Relaxed structures from a DFT study of an ordered monolayer of the aminosilane C22H49NSi (O-H* + R-SiMe2(NMe2) → O-SiMe2R* + HNMe2, R = octadecyl) on 4H-SiC(0001), with one OH on each top Si atom

They can include metastable forms, forms that only their symmetry keeps from distorting, and reference structures, such as a clean host or a free molecule. Many lattices were held, and may come from another functional. Learned potentials proposed many of the starting structures, and made any amorphous part.

A slab (36 C, 50 H, 4 O and 17 Si atoms), relaxed in rev-vdW-DF2 with the first 12 atoms held:
107
Lattice="-5.3259 3.0749 0 0 -6.1498 0 0 0 60" pbc="T T F"
H 0 -3.075 1
H -2.663 -1.537 1
H 0 0 1
H -2.663 1.538 1
C 0 -3.075 2.098
C -2.663 -1.537 2.098
C 0 0 2.098
C -2.663 1.537 2.098
Si -1.775 -3.075 2.729
Si -4.438 -1.537 2.729
Si -1.775 0 2.729
Si -4.438 1.537 2.729
C -1.776 -3.074 4.622
C -4.438 -1.537 4.627
C -1.774 0 4.622
C -4.437 1.537 4.627
Si -2.659 -4.613 5.258
Si -0.003 -3.075 5.258
Si -2.661 -1.535 5.259
Si -0.001 0 5.262
C -2.656 -4.614 7.147
C -0.007 -3.074 7.146
C -2.661 -1.532 7.15
C 0 -0.001 7.156
Si -0.881 -4.609 7.802
Si -3.544 -3.076 7.774
Si -0.886 -1.541 7.801
Si -3.563 0.006 7.783
C -0.873 -4.613 9.718
C -3.539 -3.081 9.66
C -0.893 -1.545 9.715
C -3.576 0.013 9.67
Si -2.691 -1.528 10.26
Si -2.656 1.531 10.279
Si -5.309 3.058 10.29
Si -0.006 -3.071 10.393
O -2.864 -1.529 11.912
O -2.624 1.468 11.948
O -5.304 0.007 12.047
O -5.212 2.953 11.953
H -4.708 -2.437 12.323
H -2.708 -0.635 12.292
H -3.472 1.781 12.333
Si -0.14 -3.019 13.721
H -1.021 -5.333 13.993
H -2.576 -2.506 13.99
H -1.568 -1.034 14.005
H -3.816 1.892 14.197
C -1.629 -2.079 14.329
H -4.605 -2.219 14.403
C -0.227 -4.738 14.458
H -3.078 0.308 14.452
C -4.007 0.883 14.601
H -1.605 -2.087 15.43
H -0.468 -4.622 15.528
H -2.656 -3.676 16.137
C -4.261 1.057 16.117
H -5.154 1.691 16.261
H -4.492 0.086 16.595
C -3.085 1.736 16.832
H -2.28 1.001 17.027
H -2.263 -1.944 17.646
H -4.424 -3.156 17.972
C -3.455 -3.673 18.122
C -2.404 -2.628 18.507
H -1.422 -3.119 18.663
H -3.615 1.766 18.957
H -1.649 -0.037 19.137
H -3.759 -1.332 19.581
C -2.763 -1.793 19.734
C -1.74 -0.693 20.026
H -0.739 -1.148 20.166
H -2.865 -2.45 20.62
H -0.966 -4.235 20.656
H -3.084 0.62 21.099
C -2.087 0.159 21.247
C -1.062 -4.895 21.54
H -0.063 -5.354 21.681
H -2.188 -0.497 22.134
H -0.293 -2.291 22.182
H -2.413 -3.596 22.622
C -1.413 -4.051 22.766
C -0.394 -2.951 23.067
H -4.721 -0.331 23.218
H -1.509 -4.713 23.649
H -4.966 2.735 23.712
H -1.757 -1.654 24.137
C -0.757 -2.106 24.289
C -5.068 2.072 24.594
H -4.068 1.618 24.744
H -0.857 -2.766 25.173
H -4.276 -1.497 25.268
H -1.096 0.31 25.657
C -0.108 -0.164 25.819
C -4.401 -2.16 26.147
H -3.413 -2.636 26.307
H -0.233 -0.831 26.694
H -3.685 0.452 26.738
H -0.438 -3.949 27.234
C -4.755 -1.313 27.37
C -3.748 -0.192 27.634
H -2.741 -0.632 27.76
H -4.826 -1.965 28.262
H -5.094 1.107 28.759
C -4.091 0.66 28.855
H -3.369 1.482 28.99
H -4.085 0.054 29.776

A slab (36 C, 50 H, 4 O and 17 Si atoms), relaxed in rev-vdW-DF2 with the first 12 atoms held:
107
Lattice="-5.3259 3.0749 0 0 -6.1498 0 0 0 60" pbc="T T F"
H 0 -3.075 1
H -2.663 -1.537 1
H 0 0 1
H -2.663 1.538 1
C 0 -3.075 2.098
C -2.663 -1.537 2.098
C 0 0 2.098
C -2.663 1.537 2.098
Si -1.775 -3.075 2.729
Si -4.438 -1.537 2.729
Si -1.775 0 2.729
Si -4.438 1.537 2.729
C -1.777 -3.075 4.624
C -4.438 -1.539 4.624
C -1.775 0.001 4.624
C -4.439 1.537 4.627
Si -0.001 -3.078 5.256
Si -2.661 -1.536 5.259
Si -0.002 0.001 5.261
Si -2.663 1.537 5.262
C -0.003 -3.083 7.143
C -2.659 -1.534 7.149
C -0.003 0.001 7.154
C -2.666 1.537 7.156
Si -0.891 -4.61 7.801
Si -3.551 -3.068 7.782
Si -0.879 -1.548 7.788
Si -3.561 -0.002 7.791
C -0.894 -4.611 9.715
C -3.545 -3.054 9.675
C -0.864 -1.554 9.685
C -3.566 0 9.688
Si -5.315 -3.077 10.277
Si -2.635 -1.518 10.268
Si -2.68 1.545 10.292
Si 0 -3.087 10.386
O -5.215 -3.127 11.947
O -2.447 -1.436 11.924
O -2.734 1.57 11.945
O -5.278 -0.034 12.044
H -3.527 -4.091 12.267
H -0.72 -0.422 12.33
H -3.196 -1.01 12.386
Si -0.064 -3.193 13.72
H -3.724 -2.001 14.042
H -1.59 -5.14 14.076
H -4.731 2.281 14.13
H -2.476 -3.606 14.246
H -2.944 -0.395 14.21
C -1.523 -4.111 14.441
C -3.86 -0.972 14.398
H -1.098 -1.091 14.532
C -0.083 -1.521 14.601
H -1.369 -4.139 15.535
H -3.972 -1.015 15.492
H -3.947 1.122 16.133
C -5.007 1.428 16.087
H -5.019 -2.571 16.165
H -0.252 -2.448 16.592
C -5.154 2.744 16.869
H -0.857 -0.228 17.265
H -3.13 -3.535 17.589
H -3.875 -1.128 17.705
C -4.125 -3.253 17.992
C -4.028 -1.832 18.547
H -4.333 2.181 18.81
H -4.989 -1.539 19.014
H -1.943 -2.002 19.087
H -2.515 0.437 19.118
C -2.888 -1.648 19.548
C -2.709 -0.2 20.003
H -3.056 -2.297 20.429
H -3.659 0.169 20.439
H -1.23 -4.07 20.594
H -0.63 -0.372 20.575
C -1.581 -0.013 21.016
C -1.412 -4.716 21.474
H -2.364 -4.359 21.916
H -1.767 -0.658 21.897
H -4.657 -1.808 22.042
H -5.253 0.642 22.063
C -0.283 -4.525 22.485
C -0.113 -3.078 22.943
H -0.466 -5.171 23.366
H -1.066 -2.72 23.384
H -3.36 -0.176 23.518
H -3.943 2.276 23.544
C -4.312 0.183 23.957
C -4.141 1.629 24.421
H -4.501 -0.463 24.836
H -5.096 1.99 24.852
H -2.067 -4.695 25.011
H -2.657 -2.247 25.058
C -3.023 -4.343 25.447
C -2.856 -2.903 25.928
H -3.218 1.149 26.316
H -3.812 -2.547 26.363
H -0.786 -3.102 26.528
H -1.357 -0.648 26.525
C -1.738 -2.73 26.956
C -1.551 -1.281 27.41
H -1.946 -3.368 27.837
H -2.501 -0.912 27.843
H -4.787 1.616 28.008
C -0.42 -1.107 28.423
H -0.292 -0.051 28.712
H -0.617 -1.685 29.34

A slab (36 C, 50 H, 4 O and 17 Si atoms), relaxed in rev-vdW-DF2 with the first 12 atoms held:
107
Lattice="-5.3259 3.0749 0 0 -6.1498 0 0 0 60" pbc="T T F"
H 0 -3.075 1
H -2.663 -1.537 1
H 0 0 1
H -2.663 1.538 1
C 0 -3.075 2.098
C -2.663 -1.537 2.098
C 0 0 2.098
C -2.663 1.537 2.098
Si -1.775 -3.075 2.729
Si -4.438 -1.537 2.729
Si -1.775 0 2.729
Si -4.438 1.537 2.729
C -1.775 -3.075 4.627
C -4.438 -1.539 4.624
C -1.776 0.001 4.622
C -4.438 1.537 4.627
Si -2.663 -1.535 5.259
Si -5.324 -0.003 5.259
Si -0.003 0 5.259
Si -2.662 1.536 5.262
C -2.663 -1.532 7.15
C -5.322 -0.006 7.148
C -2.661 -4.612 7.156
C -0.006 -0.002 7.151
Si -0.884 -4.609 7.801
Si -3.554 -3.07 7.773
Si -0.884 -1.552 7.788
Si -3.555 0.004 7.802
C -0.876 -4.613 9.716
C -3.555 -3.064 9.658
C -0.883 -1.567 9.679
C -3.554 0.013 9.716
Si -2.655 -4.587 10.284
Si -2.662 -1.531 10.273
Si -5.322 3.049 10.269
Si -5.319 -0.011 10.4
O -2.611 -4.438 11.947
O -2.645 -1.486 11.939
O -5.238 2.921 11.926
O -5.315 -0.004 12.054
H -2.496 -2.381 12.318
H -0.768 -0.446 12.312
H -3.521 1.77 12.318
Si -5.244 -0.132 13.733
H -2.799 0.337 13.91
H -4.395 -2.458 13.956
H -1.49 -1.329 13.987
H -0.809 -5.481 14.343
H -2.322 -2.835 14.326
C -5.184 -1.866 14.43
C -3.7 0.676 14.433
H -3.723 1.775 14.431
C -1.381 -2.29 14.51
H -4.947 -1.769 15.505
H -3.62 0.364 15.489
C -1.261 -1.997 16.02
H -0.224 -1.704 16.265
H -1.873 -1.107 16.263
H -1.337 -4.108 16.598
H -2.816 -3.2 16.92
C -1.711 -3.13 16.953
H -4.483 0.239 17.748
C -1.235 -2.89 18.39
H -1.408 -1.828 18.646
H -4.938 -1.242 18.6
C -5.078 -0.142 18.602
H -1.84 -3.478 19.105
H -2.445 0.367 19.254
H -4.608 1.559 19.84
C -4.51 0.456 19.888
C -3.049 0.093 20.143
H -2.955 -1.005 20.244
H -0.395 -5.456 20.748
H -5.126 0.136 20.752
H -2.561 -4.28 21.278
C -2.463 0.771 21.38
C -0.999 0.417 21.635
H -0.897 -0.681 21.738
H -3.674 -2.061 22.25
H -3.066 0.497 22.269
H -0.517 -3.953 22.769
C -0.419 -5.051 22.874
C -4.282 -2.331 23.136
H -4.184 -3.429 23.244
H -1.026 -5.324 23.759
H -1.633 -1.728 23.751
H -3.805 -0.548 24.266
C -3.704 -1.646 24.373
C -2.241 -1.997 24.638
H -2.141 -3.094 24.748
H -4.312 -1.918 25.259
H -4.919 1.636 25.275
H -1.745 -0.209 25.751
C -1.666 -1.307 25.874
C -0.213 -1.682 26.161
H -0.137 -2.779 26.29
H -2.895 -4.133 26.736
H -2.289 -1.557 26.755
H -5.056 -2.964 27.278
C -4.953 2.088 27.39
C -3.483 1.739 27.632
H -3.383 0.642 27.729
H -0.222 -1.258 28.284
H -2.975 -2.634 28.794
C -2.89 -3.731 28.865
H -1.823 -3.977 28.99
H -3.416 -4.045 29.782

A slab (16 C, 8 H, 4 O and 16 Si atoms), relaxed in rev-vdW-DF2 with the first 12 atoms held:
44
Lattice="-5.3259 3.0749 0 0 -6.1498 0 0 0 60" pbc="T T F"
H 0 -3.075 1
H -2.663 -1.537 1
H 0 0 1
H -2.663 1.538 1
C 0 -3.075 2.098
C -2.663 -1.537 2.098
C 0 0 2.098
C -2.663 1.537 2.098
Si -1.775 -3.075 2.729
Si -4.438 -1.537 2.729
Si -1.775 0 2.729
Si -4.438 1.537 2.729
C -1.775 -3.074 4.625
C -4.438 -1.539 4.625
C -1.775 0.001 4.625
C -4.438 1.536 4.625
Si -2.663 -4.61 5.26
Si 0 -3.077 5.26
Si -2.663 -1.536 5.26
Si 0 -0.002 5.26
C -2.663 -4.607 7.151
C 0 -3.08 7.151
C -2.663 -1.532 7.151
C 0 -0.005 7.151
Si -0.887 -4.62 7.79
Si -3.55 -3.067 7.791
Si -0.887 -1.544 7.791
Si -3.55 0.007 7.79
C -0.881 -4.631 9.69
C -3.544 -3.056 9.691
C -0.881 -1.556 9.691
C -3.544 0.019 9.69
Si -2.649 -4.59 10.305
Si -2.65 -1.516 10.305
Si -5.312 -0.023 10.306
Si -5.313 3.053 10.305
O -2.541 -4.496 11.97
O -2.547 -1.422 11.97
O -5.208 -0.117 11.971
O -5.209 2.959 11.97
H -3.353 -4.117 12.379
H -0.694 -3.573 12.378
H -3.359 -1.04 12.376
H -0.695 -0.497 12.378

A slab (40 C, 52 H, 5 O and 21 Si atoms), relaxed in rev-vdW-DF2 with the first 15 atoms held:
118
Lattice="-5.3259 -6.1498 0 2.663 -4.6124 0 0 0 60" pbc="T T F"
H -2.663 -7.687 1
H 0 -6.149 1
H -2.663 -4.612 1
H 0 -3.075 1
H 0 0 1
C -2.663 -7.687 2.098
C 0 -6.15 2.098
C -2.663 -4.612 2.098
C 0 -3.075 2.098
C 0 0 2.098
Si -1.775 -9.225 2.729
Si -1.775 -6.15 2.729
Si 0.888 -4.612 2.729
Si -1.775 -3.075 2.729
Si 0.888 -1.538 2.729
C -1.776 -9.225 4.624
C -1.776 -6.15 4.625
C 0.889 -4.614 4.624
C -1.775 -3.077 4.625
C 0.888 -1.537 4.625
Si -2.663 -7.687 5.259
Si -0.001 -6.153 5.258
Si -5.325 -6.149 5.261
Si -2.666 -4.614 5.262
Si 0.002 -3.077 5.257
C -2.663 -7.688 7.148
C -0.002 -6.154 7.147
C 0.003 -3.077 7.145
C -5.324 -6.147 7.154
C -2.669 -4.615 7.156
Si -3.548 -9.218 7.797
Si -0.895 -7.688 7.799
Si -3.548 -6.16 7.801
Si -0.889 -4.614 7.779
Si -0.887 -1.539 7.778
C -3.545 -9.212 9.701
C -0.892 -7.684 9.704
C -3.543 -6.165 9.709
C -0.885 -4.612 9.671
C -0.879 -1.537 9.669
Si -5.321 -6.145 10.285
Si 0.018 -6.143 10.282
Si -2.653 -4.615 10.283
Si 0.003 -3.074 10.285
Si -2.653 -7.689 10.397
O -2.596 -10.675 11.948
O 0.208 -6.108 11.938
O -2.566 -4.653 11.945
O 0.06 -3.11 11.947
O -2.585 -7.685 12.049
H -3.412 -4.952 12.348
H 1.851 -4.319 12.337
H -0.572 -5.785 12.435
H -0.764 -2.806 12.386
Si -2.638 -7.729 13.727
H 0.158 -1.282 13.828
H -1.719 -5.388 13.852
H -4.752 -5.548 14.248
H -0.545 -6.632 14.288
C -1.595 -6.311 14.438
H -3.336 -4.468 14.425
C 0.949 -1.756 14.419
C -1.761 -9.16 14.534
H 0.725 -2.833 14.487
H -4.396 -7.503 15.445
H -1.362 -3.914 15.386
H -1.982 -9.037 15.613
C -1.772 -5.95 15.928
H 0.009 -4.732 16.128
H -2.841 -5.874 16.19
C -1.09 -4.606 16.208
H -1.348 -6.741 16.574
H -1.121 -1.975 16.609
H 0.298 -2.608 17.441
C -1.43 -3.897 17.52
C -0.801 -2.502 17.529
H -2.531 -3.811 17.619
H 1.904 -4.381 17.651
H -1.083 -4.483 18.392
H -4.672 -6.538 18.513
C 2.222 -4.857 18.601
H -2.983 -8.223 18.694
C -1.116 -1.613 18.727
H 0.451 -6.094 18.818
H -1.599 -8.871 19.583
C -2.693 -8.711 19.647
H -0.786 -2.101 19.663
H -2.58 -5.923 19.778
C 1.93 -3.913 19.764
H 0.836 -3.752 19.843
H -1.203 -6.584 20.667
C -2.297 -6.424 20.725
H 2.234 -4.396 20.712
C -3.003 -7.775 20.814
H -4.097 -7.614 20.875
H -2.185 -3.648 20.88
H -2.717 -8.269 21.763
H -0.806 -4.325 21.751
C -1.898 -4.155 21.822
H 0.891 -6.005 21.945
C -2.614 -5.501 21.901
H -3.707 -5.334 21.951
H -2.342 -6.009 22.848
H -0.377 -2.066 22.794
H 1.368 -3.743 22.947
C -1.467 -1.886 22.888
C -2.189 -3.228 23.002
H -0.617 -7.668 23.076
H -2.556 -10.569 23.782
C 1.688 -4.216 23.894
H -1.896 -3.729 23.946
C 0.947 -5.544 24.055
H -0.139 -5.351 24.149
H -3.34 -8.435 24.878
H 1.254 -6.026 25.003
C 1.466 -3.241 25.05
H 0.394 -3.019 25.18
H 1.837 -3.66 26

A slab (40 C, 52 H, 5 O and 21 Si atoms), relaxed in rev-vdW-DF2 with the first 15 atoms held:
118
Lattice="-5.3259 -6.1498 0 2.663 -4.6124 0 0 0 60" pbc="T T F"
H -2.663 -7.687 1
H 0 -6.149 1
H -2.663 -4.612 1
H 0 -3.075 1
H 0 0 1
C -2.663 -7.687 2.098
C 0 -6.15 2.098
C -2.663 -4.612 2.098
C 0 -3.075 2.098
C 0 0 2.098
Si -1.775 -9.225 2.729
Si -1.775 -6.15 2.729
Si 0.888 -4.612 2.729
Si -1.775 -3.075 2.729
Si 0.888 -1.538 2.729
C -1.777 -9.224 4.624
C -4.438 -7.686 4.625
C -1.778 -6.15 4.625
C 0.888 -4.615 4.624
C -1.775 -3.077 4.624
Si -2.663 -10.759 5.261
Si -2.663 -7.688 5.262
Si -0.003 -6.154 5.256
Si -2.667 -4.612 5.261
Si 0.003 -3.076 5.255
C -0.005 -6.155 7.145
C 0.004 -3.075 7.141
C -2.662 -10.757 7.154
C -2.663 -7.689 7.155
C -2.67 -4.613 7.154
Si -3.551 -9.218 7.804
Si -0.895 -7.689 7.806
Si -3.548 -6.158 7.799
Si -0.889 -4.611 7.773
Si -0.889 -1.539 7.77
C -3.55 -9.216 9.716
C -0.891 -7.688 9.725
C -3.543 -6.163 9.702
C -0.885 -4.609 9.659
C -0.885 -1.539 9.652
Si -5.321 -6.158 10.279
Si 0.018 -6.133 10.269
Si -2.646 -4.625 10.284
Si -0.008 -3.069 10.294
Si -2.662 -7.691 10.404
O -5.243 -6.185 11.937
O 0.195 -6.032 11.936
O -2.495 -4.725 11.948
O -0.027 -3.073 11.952
O -2.606 -7.687 12.051
H 1.886 -4.922 12.327
H -0.599 -5.645 12.367
H -3.292 -5.1 12.383
H -0.889 -2.83 12.352
Si -2.714 -7.674 13.724
H -2.892 -3.4 13.8
H 1.553 -3.872 13.944
H -4.545 -5.982 14.185
H -0.716 -6.411 14.3
C -0.963 -7.485 14.426
H -2.911 -5.286 14.419
C -3.523 -6.19 14.508
C 1.577 -2.91 14.462
H 0.538 -2.546 14.521
H -1.433 -3.9 15.352
H -3.402 -9.227 15.496
H -3.559 -6.439 15.587
C -0.73 -7.839 15.909
H -1.441 -2.31 16.104
H -1.206 -8.8 16.169
C -1.888 -3.322 16.181
H -1.193 -7.079 16.568
H 0.374 -4.673 16.566
H 0.536 -3.13 17.4
C 0.08 -4.135 17.489
C -1.441 -3.981 17.486
H -1.92 -4.977 17.58
H -0.194 -0.861 17.601
H -2.681 -10.083 18.447
H -1.773 -3.393 18.363
C 2.222 -4.952 18.548
H -3.302 -7.796 18.64
C 0.7 -4.851 18.683
H 0.267 -5.866 18.778
H -3.154 -6.259 19.501
C -3.569 -7.283 19.586
H 0.447 -4.32 19.62
H -1.113 -8.605 19.72
C 0.236 -1.054 19.714
H -0.178 -2.077 19.807
H -0.969 -7.066 20.576
C -1.39 -8.087 20.659
H -0.021 -0.536 20.657
H -3.329 -9.024 20.845
C -2.91 -8.002 20.762
H -1.616 -4.816 20.818
H -1.469 -3.261 21.642
H -3.183 -7.487 21.703
C -1.889 -4.281 21.748
C -3.41 -4.193 21.845
H 0.542 -5.602 21.881
H -3.832 -5.213 21.925
H 0.7 -4.037 22.681
H -1.029 -8.287 22.783
C 0.29 -5.057 22.81
C -1.231 -4.974 22.941
H 0.062 -1.752 22.88
H -1.649 -5.994 23.051
H -5.088 -6.325 23.655
C -0.158 -1.196 23.81
H -1.495 -4.436 23.872
C 0.988 -5.732 23.99
H 0.581 -6.753 24.126
H -3.676 -8.085 24.796
H 0.754 -5.184 24.923
C 0.567 -1.854 24.983
H 0.182 -2.87 25.166
H 0.428 -1.275 25.911

A slab (40 C, 52 H, 5 O and 21 Si atoms), relaxed in rev-vdW-DF2 with the first 15 atoms held:
118
Lattice="-5.3259 -6.1498 0 2.663 -4.6124 0 0 0 60" pbc="T T F"
H -2.663 -7.687 1
H 0 -6.149 1
H -2.663 -4.612 1
H 0 -3.075 1
H 0 0 1
C -2.663 -7.687 2.098
C 0 -6.15 2.098
C -2.663 -4.612 2.098
C 0 -3.075 2.098
C 0 0 2.098
Si -1.775 -9.225 2.729
Si -1.775 -6.15 2.729
Si 0.888 -4.612 2.729
Si -1.775 -3.075 2.729
Si 0.888 -1.538 2.729
C -1.777 -9.224 4.624
C -1.774 -6.152 4.624
C 0.888 -4.61 4.625
C -1.773 -3.076 4.624
C 0.886 -1.535 4.624
Si -2.666 -7.688 5.261
Si 0.004 -6.15 5.255
Si -2.663 -4.615 5.254
Si 2.662 -4.611 5.261
Si 0.001 -3.072 5.263
C 0.006 -6.149 7.141
C -2.665 -4.617 7.14
C -2.669 -7.688 7.153
C 2.662 -4.61 7.153
C 0.001 -3.069 7.158
Si -0.885 -7.687 7.768
Si -3.557 -6.149 7.796
Si -0.888 -4.615 7.774
Si 1.777 -3.08 7.805
Si -0.886 -1.528 7.804
C -3.545 -9.231 9.719
C -0.878 -7.689 9.65
C -3.555 -6.148 9.704
C -0.882 -4.619 9.659
C -0.88 -1.524 9.714
Si -2.64 -7.685 10.266
Si 0.004 -6.155 10.292
Si -2.644 -4.605 10.271
Si -0.003 -3.084 10.295
Si -5.317 -6.147 10.396
O -2.431 -7.691 11.928
O -2.495 -4.552 11.938
O 0.02 -3.118 11.95
O 0.015 -6.213 11.952
O -5.238 -6.122 12.045
H -0.884 -6.343 12.326
H -0.858 -3.362 12.325
H -3.313 -4.244 12.384
H -3.244 -7.822 12.457
Si -5.222 -6.18 13.72
H 0.298 -4.817 13.749
H 0.918 -2.405 13.747
H -1.611 -8.389 14.123
C -4.235 -7.638 14.319
H -3.169 -7.386 14.338
H -3.108 -5.084 14.422
C -1.509 -9.416 14.487
C 1.062 -4.783 14.539
H -1.557 -2.321 14.973
H 0.873 -3.87 15.125
H -1.24 -6.242 15.215
H 0.807 -1.692 15.362
C 0.88 -5.979 15.487
H -1.77 -9.407 15.561
C -0.539 -6.044 16.051
H -1.071 -1.296 16.334
H -0.825 -5.049 16.447
H -2.748 -7.514 16.529
H -2.958 -3.451 16.787
C -0.732 -7.106 17.134
C -2.207 -7.321 17.47
H 0.944 -2.905 17.554
H -2.637 -6.382 17.871
H -0.164 -6.823 18.043
H -1.964 -9.382 18.086
C -2.493 -8.472 18.434
C 1.338 -2.627 18.553
H -0.89 -4.321 18.681
H 0.798 -1.703 18.843
H 1.538 -4.666 19.249
H -2.076 -8.244 19.434
C 1.009 -3.738 19.548
C -0.488 -4.025 19.67
H -2.741 -5.666 19.878
H -1.017 -3.089 19.942
H -0.306 -6.049 20.419
H 1.411 -3.468 20.544
C -0.817 -5.106 20.699
C -2.315 -5.369 20.855
H -4.554 -7.002 21.063
H -2.825 -4.423 21.128
H -2.124 -7.382 21.623
H -0.393 -4.814 21.68
C -2.639 -6.44 21.896
C -4.135 -6.71 22.045
H -1.014 -2.237 22.175
H -4.651 -5.769 22.324
H 1.397 -2.573 22.816
H -2.218 -6.139 22.874
C 0.858 -1.64 23.076
C -0.641 -1.929 23.171
H -2.866 -3.581 23.26
H 1.487 -5.603 23.416
H -0.478 -3.941 23.961
H -4.086 -7.482 24.069
C -1.011 -2.999 24.199
C -2.515 -3.269 24.261
H -0.378 -6.934 24.482
H -2.41 -5.286 25.092
H -0.65 -2.689 25.199
H -1.332 -9.116 25.296
C -2.908 -4.323 25.295
H -2.618 -4.009 26.311

A slab (20 C, 10 H, 5 O and 20 Si atoms), relaxed in rev-vdW-DF2 with the first 15 atoms held:
55
Lattice="-5.3259 -6.1498 0 2.663 -4.6124 0 0 0 60" pbc="T T F"
H -2.663 -7.687 1
H 0 -6.149 1
H -2.663 -4.612 1
H 0 -3.075 1
H 0 0 1
C -2.663 -7.687 2.098
C 0 -6.15 2.098
C -2.663 -4.612 2.098
C 0 -3.075 2.098
C 0 0 2.098
Si -1.775 -9.225 2.729
Si -1.775 -6.15 2.729
Si 0.888 -4.612 2.729
Si -1.775 -3.075 2.729
Si 0.888 -1.538 2.729
C -1.775 -9.225 4.624
C -1.775 -6.15 4.624
C 0.888 -4.612 4.624
C -1.775 -3.075 4.624
C 0.888 -1.538 4.624
Si -2.663 -7.687 5.259
Si 0 -6.15 5.259
Si -2.663 -4.613 5.259
Si 0 -3.075 5.259
Si 0 0 5.259
C 0.001 -6.15 7.149
C -2.663 -4.613 7.149
C 0 -3.075 7.149
C -2.663 -7.687 7.15
C 0 0 7.15
Si -0.887 -7.687 7.789
Si -3.55 -6.15 7.791
Si -0.887 -4.613 7.79
Si 1.776 -3.075 7.791
Si -0.887 -1.538 7.79
C -3.542 -9.223 9.69
C -0.88 -7.687 9.687
C -3.543 -6.149 9.691
C -0.879 -4.612 9.689
C -0.88 -1.536 9.689
Si -2.646 -7.686 10.303
Si 0.015 -6.15 10.303
Si -5.311 -6.149 10.306
Si -2.647 -4.61 10.305
Si 0.015 -3.074 10.304
O -2.512 -7.686 11.968
O 0.134 -6.152 11.968
O -5.193 -6.149 11.969
O -2.525 -4.603 11.969
O 0.137 -3.069 11.968
H -3.378 -7.685 12.429
H -0.736 -6.156 12.421
H -3.394 -4.559 12.423
H 1.927 -4.615 12.424
H -0.733 -3.056 12.423

A slab (44 C, 54 H, 6 O and 25 Si atoms), relaxed in rev-vdW-DF2 with the first 18 atoms held:
129
Lattice="-5.3259 6.1498 0 -5.3259 -3.0749 0 0 0 60" pbc="T T F"
H -2.663 -1.537 1
H -5.326 0 1
H 0 0 1
H -7.989 1.538 1
H -2.663 1.538 1
H -5.326 3.075 1
C -2.663 -1.538 2.098
C -5.326 0 2.098
C 0 0 2.098
C -7.989 1.537 2.098
C -2.663 1.537 2.098
C -5.326 3.075 2.098
Si -4.438 -1.538 2.729
Si -7.101 0 2.729
Si -1.775 0 2.729
Si -4.438 1.537 2.729
Si -7.101 3.075 2.729
Si -4.438 4.612 2.729
C -4.437 -1.539 4.627
C -7.101 0 4.621
C -1.776 -0.001 4.625
C -4.439 1.539 4.623
C -7.1 3.073 4.626
C -4.436 4.612 4.624
Si -5.327 0.002 5.255
Si -7.988 1.535 5.262
Si -2.664 1.539 5.255
Si -5.324 3.078 5.26
Si -7.986 4.609 5.262
Si -5.327 6.147 5.261
C -5.328 0.004 7.142
C -2.665 1.539 7.142
C -7.986 1.533 7.155
C -5.322 3.082 7.152
C -7.985 4.606 7.155
C -5.328 6.145 7.153
Si -6.216 -1.536 7.774
Si -3.551 -0.001 7.774
Si -6.205 1.55 7.79
Si -8.879 3.068 7.79
Si -3.553 3.071 7.801
Si -6.212 4.608 7.813
C -6.212 -1.533 9.662
C -3.549 -0.007 9.659
C -6.193 1.56 9.687
C -8.876 3.055 9.688
C -3.549 3.064 9.71
C -6.211 4.609 9.737
Si -5.32 -3.061 10.302
Si -5.318 0.006 10.261
Si -7.96 1.524 10.283
Si -2.65 1.516 10.291
Si -8.001 4.604 10.301
Si -5.31 3.08 10.398
O -5.272 0.03 11.924
O -7.76 1.463 11.938
O -5.228 -2.957 11.973
O -2.742 -1.522 11.951
O -2.522 1.41 11.963
O -5.21 3.098 12.05
H -3.58 -1.914 12.294
H -6.105 0.406 12.296
H -0.715 0.536 12.348
H -3.225 0.845 12.353
H -8.557 1.223 12.451
Si -5.319 3.146 13.729
H -4.668 0.692 13.934
H -9.464 2.238 14.029
H -7.791 3.387 14.143
H -6.964 4.964 14.159
H -8.272 0.927 14.326
C -6.872 3.904 14.431
C -4 4.298 14.431
C -5.152 1.448 14.568
H -6.184 1.08 14.728
H -2.519 1.949 14.906
H -2.76 0.251 15.301
H -6.769 3.828 15.529
H -4.197 4.364 15.514
C -2.893 1.275 15.7
H -5.488 -1.375 15.889
C -4.392 1.502 15.912
H -0.52 0.028 16.329
H -4.561 2.457 16.443
H -4.773 0.718 16.593
C -5.896 -2.006 16.704
H -3.164 -1.536 16.885
C -2.033 1.443 16.949
H -7.42 -0.585 17.307
H -8.796 2.918 17.265
C -8.873 3.944 17.678
H -2.44 0.816 17.768
C -5.014 -1.872 17.945
H -6.12 4.369 17.858
H -6.459 2.676 18.244
H -5.088 -0.84 18.341
C -6.52 3.706 18.65
H -5.405 -2.531 18.746
H -3.769 4.106 18.833
C -7.984 4.06 18.914
H -4.113 2.422 19.248
H -2.718 -1.058 19.313
C -4.174 3.457 19.637
H -8.379 3.403 19.714
H -6.757 0.795 19.817
C -5.636 3.818 19.891
H -7.105 -0.887 20.227
H -5.694 4.85 20.29
C -7.157 0.147 20.621
H -4.416 0.49 20.749
H -6.04 3.163 20.689
C -3.293 3.584 20.88
H -4.794 -1.18 21.187
H -8.68 1.545 21.27
C -4.812 -0.141 21.57
H -2.07 0.236 21.629
H -3.697 2.934 21.681
C -6.26 0.26 21.854
H -7.748 4.705 22.036
H -6.289 1.299 22.238
C -2.436 -0.418 22.444
H -6.667 -0.375 22.663
C -3.879 -0.035 22.777
H -3.904 0.998 23.177
H -5.781 5.551 23.352
H -4.255 -0.687 23.59
C -1.485 -0.331 23.637
H -1.463 0.689 24.056
H -1.798 -1.013 24.444
